Relaxed structures from a DFT study of gaseous HfF(NH3); name: amminefluorohafnium

They can include metastable forms and fragments. An ion may have rearranged or come apart. Learned potentials proposed many of the starting structures.

The neutral form of HfF(NH3) (1 F, 3 H, 1 Hf and 1 N atoms, doublet), relaxed in ωB97X-D3(BJ):
6
pbc="F F F"
Hf -0.464 -0.507 1.262
F -1.208 -1.293 2.839
N 0.327 0.351 -0.791
H -0.173 -0.068 -1.574
H 1.322 0.155 -0.904
H 0.196 1.362 -0.831

The cation of HfF(NH3) (1 F, 3 H, 1 Hf and 1 N atoms, charge +1, singlet), relaxed in ωB97X-D3(BJ):
6
pbc="F F F"
Hf -0.206 -0.263 1.454
F -1.275 -1.334 2.527
N 0.303 0.322 -0.716
H -0.264 -0.167 -1.41
H 1.277 0.121 -0.959
H 0.165 1.321 -0.896

The anion of HfF(NH3) (1 F, 3 H, 1 Hf and 1 N atoms, charge -1, triplet), relaxed in ωB97X-D3(BJ):
6
pbc="F F F"
Hf -0.487 -0.478 1.281
F -1.199 -1.332 2.871
N 0.313 0.34 -0.763
H -0.279 0.113 -1.573
H 1.246 -0.009 -1.022
H 0.406 1.365 -0.793
